Relaxed structures from a DFT study of an O vacancy near the interface of orthorhombic Hf0.5Zr0.5O2(100) on amorphous SiO2

They can include metastable forms and reference structures, such as a clean host or a free molecule. Learned potentials proposed many of the starting structures, and made any amorphous part.

A periodic cell (Hf25O173Si37Zr25), relaxed in r2SCAN:
260
Lattice="11.3069 0 0 0.0483 11.343 0 0 0 25.8547" pbc="T T T"
O 11.197 10.258 0.033
O 6.745 1.034 0.127
O 2.866 5.997 0.142
O 4.933 7.646 0.227
O 9.311 1.838 0.25
O 0.34 6.759 0.304
O 7.256 8.826 0.255
O 4.883 4.095 0.397
O 2.453 10.916 0.389
Zr 9.112 4.089 0.931
Hf 1.09 4.955 0.947
Zr 2.428 1.831 0.952
Hf 3.548 9.286 1.075
Zr 11.291 8.585 1.181
Hf 5.921 2.748 1.342
Zr 4.636 5.823 1.28
Zr 6.835 10.682 1.279
Hf 10.466 0.59 1.44
Hf 8.227 7.377 1.391
O 8.802 10.716 1.738
O 4.258 1.571 1.782
O 10.915 3.655 1.823
O 6.589 6.175 1.847
O 1.853 8.423 1.886
O 7.691 3.295 2.416
O 2.03 3.39 2.437
O 5.319 10.072 2.418
O 0.935 1.069 2.486
O 9.91 7.903 2.549
O 8.892 5.585 2.575
O 6.493 1.003 2.735
O 3.206 5.565 2.655
O 4.155 7.9 2.661
O 11.036 10.214 2.695
O 0.696 6.097 2.932
O 5.291 3.997 2.999
O 7.483 8.651 2.964
O 9.785 1.593 3.115
O 3.005 10.702 3.055
Zr 4.601 0.492 3.63
Zr 0.263 2.829 3.623
Zr 7.057 5.09 3.639
Zr 2.418 7.312 3.626
Zr 9.268 9.67 3.727
Hf 7.953 1.784 4.025
Hf 3.43 4.057 4.015
Hf 10.3 6.276 4.011
Hf 5.644 8.579 3.965
Hf 1.247 10.864 4.007
O 3.482 1.962 4.474
O 10.316 4.206 4.512
O 5.82 6.508 4.461
O 1.234 8.773 4.504
O 8.082 11.072 4.526
O 9.568 8.066 5.05
O 5.052 10.321 5.045
O 0.496 1.27 5.092
O 7.3 3.527 5.059
O 2.756 5.79 5.121
O 1.666 3.542 5.21
O 8.464 5.802 5.219
O 6.174 1.269 5.327
O 3.94 8.066 5.263
O 10.71 10.362 5.305
O 4.688 4.224 5.716
O 0.175 6.491 5.717
O 6.956 8.79 5.671
O 9.158 1.969 5.788
O 2.445 11.059 5.751
Zr 2.292 1.791 6.306
Zr 9.101 4.053 6.298
Zr 4.588 6.328 6.274
Zr 0.067 8.605 6.295
Zr 6.852 10.864 6.3
Hf 8.116 7.403 6.59
Hf 3.623 9.658 6.63
Hf 10.365 0.595 6.673
Hf 5.869 2.851 6.66
Hf 1.369 5.113 6.65
O 6.427 6.209 7.116
O 1.924 8.483 7.12
O 4.137 1.709 7.195
O 10.946 3.948 7.169
O 8.687 10.781 7.185
O 9.886 7.92 7.635
O 0.828 1.112 7.737
O 7.633 3.412 7.733
O 3.162 5.624 7.692
O 5.383 10.212 7.666
O 2.012 3.365 7.862
O 8.766 5.667 7.85
O 4.273 7.954 7.865
O 11.05 10.196 7.902
O 6.537 1.124 7.969
O 7.498 8.532 8.317
O 5.275 3.912 8.425
O 0.754 6.226 8.363
O 3.013 10.771 8.41
O 9.753 1.713 8.473
Zr 0.157 2.862 8.949
Zr 2.514 7.413 8.882
Zr 9.219 9.684 8.91
Zr 4.736 0.603 8.961
Zr 6.953 5.22 8.962
Hf 10.191 6.32 9.19
Hf 3.452 4.045 9.271
Hf 5.685 8.669 9.293
Hf 1.2 10.856 9.304
Hf 7.89 1.955 9.364
O 5.646 6.577 9.693
O 1.252 8.771 9.673
O 10.251 4.295 9.796
O 3.516 1.931 10
O 8.329 11.288 9.98
O 2.737 5.787 10.235
O 9.62 8.061 10.197
O 5.112 10.421 10.257
O 0.472 1.247 10.435
O 1.642 3.51 10.392
O 7.276 3.72 10.437
O 8.408 5.961 10.477
O 10.706 10.284 10.463
O 6.152 1.437 10.585
O 3.853 8.179 10.585
O 7.033 8.963 10.877
O 4.606 4.287 11.071
O 0.04 6.436 11.083
O 9.017 2.207 11.242
O 2.284 10.894 11.179
Zr 0.145 8.481 11.399
Zr 4.403 6.401 11.497
Hf 9.822 0.404 11.599
Zr 2.249 1.663 11.555
Zr 9.056 4.272 11.646
Hf 1.311 4.99 11.736
Zr 6.661 10.958 11.671
Hf 8.234 7.647 11.859
Hf 5.935 3.089 12.119
O 6.344 6.49 12.142
O 11.043 3.767 12.225
O 1.759 8.361 12.408
Hf 3.336 9.552 12.407
O 8.363 10.99 12.57
O 2.739 5.98 12.83
O 9.855 8.679 12.766
O 2.252 3.315 12.908
O 3.505 0.966 13.009
O 6.114 1.29 13.111
O 8.768 6.039 13.089
O 5.184 10.399 13.146
O 7.414 3.988 13.22
O 4.541 7.766 13.23
O 10.828 11.07 13.234
O 7.234 8.408 13.504
O 4.718 3.507 13.648
Si 6.068 7.336 13.57
Si 4.846 0.535 13.823
Si 10.741 3.987 13.889
O 0.598 5.364 13.901
Si 10.233 9.75 13.987
Si 3.225 3.492 14.234
Si 7.804 5.291 14.199
O 2.75 9.813 14.302
Si 2.068 6.007 14.354
O 0.146 2.641 14.546
O 6.443 6.139 14.618
O 0.184 9.027 14.697
O 2.89 4.848 15.088
O 9.085 9.8 15.135
O 2.082 7.36 15.188
Si 1.72 8.961 15.194
O 4.862 0.726 15.441
O 2.951 2.363 15.375
O 8.538 5.167 15.633
O 0.44 0.376 15.973
Si 11.241 1.906 15.971
Si 4.158 1.913 16.345
O 9.646 1.853 16.33
O 9.513 7.502 16.455
O 5.115 3.224 16.561
Si 9.145 9.088 16.6
O 1.639 9.524 16.734
Si 9.4 5.923 16.782
O 10.821 5.137 16.944
O 0.676 2.807 17.107
Si 0.49 10.595 17.155
O 7.568 3.079 17.323
O 7.712 9.216 17.398
O 10.352 9.856 17.383
Si 8.865 2.224 17.697
O 3.691 1.482 17.849
Si 6.122 3.605 17.77
Si 11.187 3.911 17.979
O 6.213 5.179 18.182
O 8.762 5.695 18.236
O 0.724 0.092 18.518
O 8.401 0.901 18.492
O 9.876 3.145 18.577
Si 7.049 8.989 18.884
O 5.626 2.753 19.057
Si 7.405 5.884 19.065
O 0.758 4.415 19.215
O 5.435 9.092 19.179
Si 4.283 1.887 19.323
O 7.323 7.465 19.319
O 1.341 6.943 19.67
Si 8.502 0.14 19.912
O 7.747 10.084 19.851
O 0.587 9.401 20.006
Si 0.313 10.977 20.001
O 4.689 0.545 20.105
Si 1.207 5.469 20.325
O 10.073 11.211 20.287
O 3.337 2.7 20.379
O 7.516 5.148 20.492
O 3.089 8.786 20.472
Si 1.557 8.273 20.568
Si 4.698 8.829 20.619
O 2.654 5.121 20.925
O 1.057 0.434 21.14
O 7.939 1.096 21.073
O 5.112 4.403 21.214
Si 3.601 3.935 21.429
O 5.199 7.47 21.351
O 0.197 5.537 21.6
Si 4.715 0.194 21.691
Si 6.604 4.675 21.735
O 5.116 9.972 21.694
O 1.021 7.969 22.075
O 7.242 3.329 22.329
O 3.308 0.44 22.393
Si 7.263 1.725 22.37
O 5.779 1.104 22.495
Si 1.733 0.655 22.572
Si 0.44 6.622 22.792
O 6.494 5.816 22.88
Si 5.453 7.057 22.899
O 3.397 3.682 23.026
O 1.421 2.133 23.158
O 4.073 6.707 23.646
O 8.109 1.383 23.723
O 10.391 6.733 23.662
O 6.151 8.261 23.748
O 1.262 10.921 23.681
O 1.605 6.221 23.825
Si 2.535 2.856 24.131
Si 2.805 6.949 24.656
O 3.334 1.74 24.971
Si 7.939 1.869 25.238
O 2.636 8.473 25.174
Si 10.19 6.42 25.257
Si 5.868 8.681 25.262
Si 1.151 11.09 25.268
O 1.881 3.58 25.484
O 10.688 4.773 25.517
O 7.448 3.371 25.616
O 5.196 10.102 25.657
O 0.602 1.215 25.797
O 8.642 5.875 25.81
O 9.682 7.968 25.845

A periodic cell (Hf25O173Si37Zr25, charge -1, net moment 1 μB), relaxed in r2SCAN:
260
Lattice="11.3069 0 0 0.0483 11.343 0 0 0 25.8547" pbc="T T T"
O 9.682 8.006 0.003
O 11.186 10.282 0.035
O 6.731 1.074 0.135
O 2.871 6.017 0.171
O 4.937 7.661 0.233
O 7.258 8.854 0.246
O 9.306 1.885 0.261
O 0.339 6.796 0.315
O 4.883 4.137 0.384
O 2.445 10.934 0.379
Zr 9.104 4.135 0.942
Zr 2.415 1.861 0.96
Hf 1.087 4.987 0.951
Hf 3.553 9.316 1.075
Zr 11.29 8.621 1.199
Hf 5.91 2.793 1.346
Zr 4.642 5.846 1.308
Zr 6.831 10.711 1.274
Hf 10.459 0.628 1.442
Hf 8.225 7.418 1.402
O 8.796 10.755 1.73
O 4.25 1.614 1.767
O 10.908 3.696 1.818
O 6.595 6.214 1.848
O 1.858 8.459 1.876
O 7.683 3.339 2.414
O 2.02 3.437 2.424
O 5.313 10.106 2.403
O 0.934 1.111 2.466
O 8.892 5.629 2.576
O 9.905 7.947 2.562
O 6.481 1.044 2.725
O 3.199 5.609 2.67
O 4.153 7.94 2.666
O 11.033 10.257 2.689
O 0.692 6.141 2.929
O 5.281 4.056 2.982
O 7.477 8.697 2.958
O 3.005 10.743 3.032
O 9.779 1.637 3.103
Zr 4.598 0.535 3.628
Zr 0.255 2.877 3.625
Zr 2.417 7.354 3.636
Zr 7.057 5.142 3.655
Zr 9.267 9.719 3.736
Hf 7.941 1.836 4.021
Hf 3.422 4.106 4.027
Hf 10.3 6.324 4.023
Hf 5.646 8.618 3.974
Hf 1.252 10.908 3.997
O 3.478 2.012 4.441
O 10.318 4.259 4.504
O 5.815 6.555 4.456
O 1.233 8.818 4.494
O 8.075 11.122 4.508
O 0.496 1.314 5.049
O 5.052 10.366 5.036
O 7.287 3.582 5.052
O 2.745 5.844 5.131
O 9.563 8.119 5.061
O 1.668 3.589 5.216
O 8.466 5.855 5.221
O 6.169 1.323 5.308
O 3.94 8.11 5.27
O 10.714 10.41 5.279
O 4.676 4.281 5.703
O 0.175 6.547 5.714
O 6.954 8.835 5.672
O 2.457 11.106 5.727
O 9.154 2.033 5.754
Zr 2.295 1.838 6.3
Zr 9.101 4.109 6.313
Zr 4.569 6.378 6.3
Zr 0.066 8.663 6.296
Zr 6.845 10.922 6.3
Hf 10.358 0.661 6.639
Hf 8.118 7.458 6.612
Hf 3.635 9.709 6.638
Hf 5.853 2.906 6.662
Hf 1.359 5.168 6.669
O 6.426 6.257 7.102
O 1.923 8.564 7.121
O 8.683 10.839 7.143
O 4.13 1.753 7.157
O 10.946 3.997 7.157
O 0.83 1.166 7.651
O 7.622 3.461 7.715
O 3.144 5.691 7.703
O 9.893 7.981 7.651
O 5.396 10.262 7.669
O 6.507 1.197 7.938
O 1.997 3.429 7.903
O 8.775 5.722 7.852
O 4.272 8.012 7.881
O 11.033 10.258 7.853
O 0.749 6.29 8.348
O 7.502 8.572 8.335
O 9.757 1.766 8.415
O 5.236 3.985 8.405
O 3.037 10.833 8.394
Zr 6.934 5.257 8.935
Zr 2.502 7.471 8.914
Zr 9.203 9.779 8.926
Zr 4.736 0.672 8.968
Zr 0.192 2.918 8.971
Hf 10.209 6.457 9.206
Hf 1.188 10.887 9.206
Hf 7.918 1.947 9.335
Hf 3.414 4.097 9.347
Hf 5.692 8.738 9.319
O 1.192 8.809 9.646
O 5.678 6.638 9.692
O 10.292 4.386 9.804
O 8.127 11.263 9.846
O 3.504 2.018 9.927
O 0.551 1.268 10.225
O 9.608 8.188 10.248
O 2.726 5.874 10.27
O 5.136 10.504 10.276
O 7.291 3.742 10.408
O 8.415 6.013 10.425
O 10.684 10.434 10.418
O 1.6 3.596 10.546
O 6.153 1.511 10.608
O 3.893 8.259 10.578
O 4.651 4.335 11.05
O 11.33 6.582 11.04
O 7.013 8.959 10.961
O 9.118 2.213 11.095
O 2.198 10.862 11.147
Zr 9.049 4.293 11.507
Zr 4.425 6.457 11.487
Zr 0.163 8.725 11.466
Zr 2.234 1.603 11.551
Zr 6.773 10.998 11.657
Hf 10.105 0.56 11.78
Hf 1.187 5.222 11.886
Hf 8.255 7.601 11.867
Hf 5.904 3.08 12.095
O 6.383 6.413 12.167
O 1.851 8.332 12.328
O 10.879 3.918 12.448
Hf 3.363 9.632 12.391
O 8.519 11.123 12.508
O 2.965 5.821 12.847
O 9.906 8.324 12.888
O 3.481 0.768 12.99
O 8.807 5.845 13.016
O 6.104 1.283 13.109
O 5.284 10.35 13.148
O 11.061 10.478 13.052
Si 0.128 2.516 13.174
O 1.899 3.178 13.151
O 7.448 3.847 13.23
O 4.614 7.756 13.238
O 4.483 3.337 13.534
Si 6.114 7.261 13.591
O 7.317 8.293 13.572
Si 4.867 0.472 13.804
O 0.744 5.859 13.78
Si 10.376 9.385 14.051
Si 7.827 5.181 14.154
Si 3.08 3.43 14.315
Si 2.224 6.081 14.341
O 2.757 9.829 14.29
O 6.498 6.037 14.633
O 11.305 2.612 14.783
O 0.31 8.742 14.852
O 2.82 4.8 15.139
Si 1.881 8.887 15.245
O 9.226 9.665 15.159
O 2.491 7.378 15.25
O 4.846 0.683 15.427
O 2.871 2.28 15.448
O 8.702 4.984 15.499
O 0.387 0.25 16.01
Si 11.156 1.77 16.127
Si 4.126 1.834 16.35
O 9.517 7.365 16.438
O 9.572 1.659 16.485
O 5.059 3.17 16.54
Si 9.218 8.956 16.63
Si 9.431 5.775 16.72
O 1.774 9.489 16.774
O 10.832 5.021 17.037
Si 0.55 10.47 17.186
O 0.595 2.63 17.289
O 7.513 3.051 17.299
O 7.783 9.145 17.42
O 10.442 9.674 17.439
Si 6.062 3.57 17.743
Si 8.755 2.161 17.778
O 3.696 1.399 17.865
Si 11.12 3.801 18.083
O 8.667 5.58 18.122
O 6.129 5.144 18.154
O 0.844 11.327 18.534
O 8.19 0.886 18.587
O 9.766 3.083 18.66
Si 7.081 8.916 18.89
O 5.595 2.729 19.047
Si 7.364 5.809 19.009
O 5.466 9.052 19.178
Si 4.271 1.845 19.331
O 0.675 4.322 19.325
O 7.324 7.383 19.304
O 1.278 6.896 19.688
O 7.783 9.975 19.893
Si 8.459 0.073 19.951
Si 0.312 10.943 20.008
O 4.71 0.526 20.132
O 0.553 9.365 20.1
O 10.067 11.227 20.186
O 3.318 2.664 20.377
O 7.492 5.069 20.436
Si 1.162 5.427 20.365
O 3.089 8.726 20.405
Si 1.557 8.226 20.576
Si 4.695 8.791 20.604
O 2.63 5.094 20.92
O 1.01 0.441 21.148
O 7.935 0.956 21.177
O 5.087 4.387 21.187
Si 3.581 3.91 21.419
O 5.193 7.441 21.352
Si 4.694 0.16 21.714
Si 6.586 4.633 21.698
O 0.186 5.516 21.662
O 5.072 9.933 21.695
O 1.099 7.924 22.105
O 7.203 3.273 22.285
O 3.274 0.419 22.38
Si 7.235 1.674 22.41
O 5.752 1.051 22.548
Si 1.704 0.661 22.573
O 6.502 5.78 22.841
Si 0.463 6.611 22.835
Si 5.46 7.025 22.9
O 3.395 3.669 23.018
O 1.407 2.146 23.148
O 4.085 6.676 23.656
O 10.408 6.783 23.68
O 1.233 10.933 23.683
O 8.101 1.396 23.757
O 6.161 8.228 23.751
O 1.618 6.193 23.869
Si 2.519 2.864 24.132
Si 2.824 6.949 24.674
O 3.313 1.745 24.965
O 2.657 8.482 25.156
Si 7.93 1.908 25.262
Si 10.19 6.461 25.273
Si 5.87 8.688 25.258
Si 1.139 11.114 25.271
O 1.874 3.603 25.477
O 10.683 4.812 25.518
O 7.441 3.413 25.616
O 5.198 10.115 25.631
O 0.592 1.241 25.786
O 8.638 5.917 25.811

A periodic cell (Hf25O173Si37Zr25, charge -2), relaxed in r2SCAN:
260
Lattice="11.3069 0 0 0.0483 11.343 0 0 0 25.8547" pbc="T T T"
O 11.2 10.249 0.034
O 6.738 1.036 0.146
O 9.317 1.844 0.245
O 2.88 5.992 0.177
O 4.939 7.637 0.227
O 7.263 8.829 0.223
O 0.349 6.769 0.307
O 4.896 4.11 0.37
O 2.461 10.912 0.388
Zr 9.114 4.102 0.942
Zr 2.421 1.835 0.966
Hf 1.098 4.966 0.979
Hf 3.559 9.293 1.099
Zr 11.295 8.588 1.2
Hf 5.912 2.763 1.345
Zr 4.651 5.816 1.307
Zr 6.842 10.673 1.293
Hf 10.466 0.598 1.447
Hf 8.227 7.389 1.388
O 8.808 10.726 1.721
O 4.255 1.585 1.764
O 10.916 3.655 1.813
O 6.605 6.187 1.832
O 1.861 8.428 1.871
O 7.689 3.301 2.405
O 2.022 3.398 2.422
O 5.311 10.069 2.406
O 0.945 1.074 2.467
O 3.188 5.569 2.646
O 8.899 5.596 2.557
O 9.904 7.914 2.551
O 6.482 1.007 2.728
O 4.157 7.9 2.663
O 11.036 10.226 2.695
O 0.689 6.107 2.909
O 7.479 8.685 2.93
O 5.286 4.036 2.961
O 3.011 10.7 3.026
O 9.783 1.603 3.097
Zr 4.603 0.499 3.639
Zr 0.259 2.838 3.633
Zr 7.069 5.107 3.647
Zr 2.424 7.322 3.642
Zr 9.276 9.684 3.747
Hf 7.947 1.798 4.027
Hf 3.427 4.072 4.016
Hf 10.301 6.292 4.017
Hf 5.653 8.588 3.976
Hf 1.26 10.872 4.009
O 3.489 1.981 4.429
O 5.829 6.523 4.431
O 10.319 4.227 4.485
O 1.241 8.785 4.483
O 8.088 11.087 4.505
O 7.293 3.546 5.037
O 9.568 8.085 5.048
O 5.062 10.334 5.036
O 0.501 1.278 5.051
O 2.752 5.806 5.096
O 1.673 3.554 5.193
O 8.473 5.82 5.2
O 6.185 1.284 5.309
O 3.951 8.075 5.263
O 10.735 10.369 5.304
O 6.968 8.805 5.648
O 9.166 1.991 5.748
O 4.689 4.245 5.676
O 0.191 6.525 5.683
O 2.475 11.075 5.717
Zr 2.301 1.809 6.309
Zr 9.097 4.069 6.306
Zr 4.588 6.338 6.29
Zr 0.081 8.624 6.316
Zr 6.854 10.889 6.318
Hf 1.369 5.137 6.643
Hf 8.127 7.427 6.602
Hf 3.642 9.678 6.646
Hf 10.365 0.623 6.674
Hf 5.845 2.867 6.668
O 4.138 1.714 7.143
O 10.947 3.98 7.119
O 6.433 6.24 7.084
O 1.932 8.531 7.107
O 8.701 10.785 7.141
O 3.146 5.662 7.64
O 9.905 7.937 7.632
O 0.849 1.128 7.656
O 7.619 3.428 7.698
O 5.409 10.215 7.66
O 8.762 5.691 7.822
O 6.503 1.165 7.948
O 1.995 3.41 7.86
O 4.286 7.971 7.872
O 11.047 10.235 7.93
O 0.755 6.265 8.317
O 7.523 8.552 8.303
O 9.749 1.743 8.402
O 5.233 3.975 8.376
O 3.048 10.788 8.389
Zr 2.542 7.398 8.899
Zr 9.213 9.73 8.947
Zr 4.731 0.637 9.017
Zr 0.18 2.91 8.952
Zr 6.945 5.221 8.956
Hf 10.206 6.35 9.178
Hf 7.898 1.957 9.34
Hf 3.42 4.038 9.329
Hf 5.715 8.689 9.307
Hf 1.243 10.878 9.282
O 10.209 4.319 9.715
O 5.695 6.601 9.683
O 1.308 8.803 9.677
O 8.207 11.262 9.82
O 3.494 1.996 9.858
O 0.501 1.252 10.215
O 2.819 5.831 10.19
O 9.649 8.111 10.213
O 5.169 10.428 10.268
O 7.233 3.71 10.385
O 8.416 6.006 10.444
O 1.552 3.582 10.486
O 10.784 10.33 10.549
O 6.162 1.434 10.608
O 3.898 8.2 10.598
O 7.096 8.956 10.879
O 0.092 6.474 10.982
O 9.058 2.188 11.116
O 4.622 4.274 11.065
O 2.404 10.976 11.187
Zr 0.21 8.465 11.391
Zr 4.418 6.373 11.5
Hf 10.16 0.602 11.639
Zr 2.196 1.733 11.633
Zr 9.023 4.282 11.579
Zr 6.858 10.99 11.637
Hf 8.299 7.648 11.863
Hf 1.057 4.989 12.059
Hf 5.83 3.024 12.175
O 6.398 6.515 12.152
Hf 3.444 9.566 12.326
O 10.732 3.99 12.394
O 1.81 8.447 12.431
O 8.619 10.987 12.398
O 4.09 1.529 12.679
O 2.897 5.98 12.823
O 9.975 8.64 12.849
O 2.185 3.409 13.021
O 8.815 5.995 13.072
O 5.195 10.551 13.068
O 6.491 1.299 13.221
O 7.454 3.963 13.196
O 4.626 7.857 13.218
O 7.31 8.447 13.503
O 10.893 11.039 13.489
Si 0.704 1.02 13.585
Si 6.131 7.381 13.557
Si 5.057 0.702 13.723
O 4.761 3.756 13.736
O 0.688 5.935 13.847
Si 7.807 5.277 14.148
Si 10.342 9.604 14.117
Si 3.235 3.662 14.266
Si 2.191 6.215 14.321
O 2.838 9.966 14.251
O 11.257 2.123 14.581
O 6.526 6.198 14.637
O 0.341 8.984 14.817
O 2.841 4.978 15.139
O 2.474 7.522 15.205
Si 1.931 9.043 15.193
O 4.886 0.846 15.348
O 9.201 9.715 15.263
O 2.952 2.472 15.363
O 8.639 5.009 15.519
Si 11.074 1.73 16.111
O 0.291 0.207 16.184
Si 4.157 1.977 16.289
O 9.518 7.373 16.409
O 9.494 1.738 16.473
O 5.087 3.296 16.573
Si 9.396 5.794 16.717
Si 9.24 8.944 16.694
O 1.843 9.535 16.77
O 10.8 5.049 17.027
O 0.558 2.681 17.163
Si 0.586 10.404 17.286
O 7.524 3.172 17.384
O 7.812 9.125 17.497
O 10.497 9.57 17.534
O 3.701 1.493 17.794
Si 8.734 2.224 17.802
Si 6.058 3.665 17.797
Si 11.127 3.822 18.04
O 8.664 5.653 18.148
O 6.119 5.232 18.24
O 8.146 0.939 18.581
O 0.934 11.23 18.64
O 9.804 3.091 18.673
Si 7.076 8.927 18.948
O 5.586 2.775 19.066
Si 7.385 5.858 19.076
O 5.447 9.019 19.17
Si 4.254 1.883 19.283
O 0.726 4.326 19.264
O 7.366 7.423 19.44
O 1.244 6.905 19.69
Si 8.425 0.125 19.942
O 7.702 10.052 19.931
O 4.67 0.538 20.062
Si 0.279 10.919 20.077
O 10.032 11.231 20.106
Si 1.172 5.418 20.339
O 0.469 9.342 20.262
O 3.308 2.686 20.354
O 3.046 8.743 20.38
O 7.521 5.063 20.474
Si 1.533 8.21 20.614
Si 4.654 8.79 20.588
O 2.648 5.113 20.898
O 0.903 0.467 21.218
O 7.971 1.036 21.173
O 5.093 4.391 21.205
Si 3.582 3.917 21.412
O 5.137 7.447 21.354
Si 4.662 0.183 21.648
O 0.201 5.463 21.645
Si 6.588 4.645 21.725
O 5.034 9.954 21.653
O 1.157 7.844 22.146
O 3.244 0.451 22.313
O 7.193 3.294 22.345
Si 7.221 1.692 22.413
O 5.734 1.067 22.472
Si 1.684 0.672 22.597
O 6.496 5.814 22.842
Si 0.483 6.534 22.845
Si 5.43 7.037 22.899
O 3.379 3.66 23.005
O 1.39 2.15 23.18
O 4.069 6.654 23.655
O 10.419 6.724 23.67
O 6.12 8.254 23.734
O 1.268 10.914 23.695
O 8.065 1.358 23.756
O 1.623 6.112 23.89
Si 2.526 2.858 24.144
Si 2.812 6.919 24.684
O 3.324 1.725 24.953
O 2.644 8.453 25.154
Si 7.931 1.87 25.268
Si 10.2 6.424 25.272
Si 5.861 8.678 25.259
Si 1.155 11.084 25.285
O 1.892 3.582 25.497
O 10.696 4.781 25.526
O 7.448 3.377 25.613
O 5.193 10.1 25.649
O 0.602 1.212 25.789
O 8.646 5.882 25.798
O 9.691 7.973 25.843
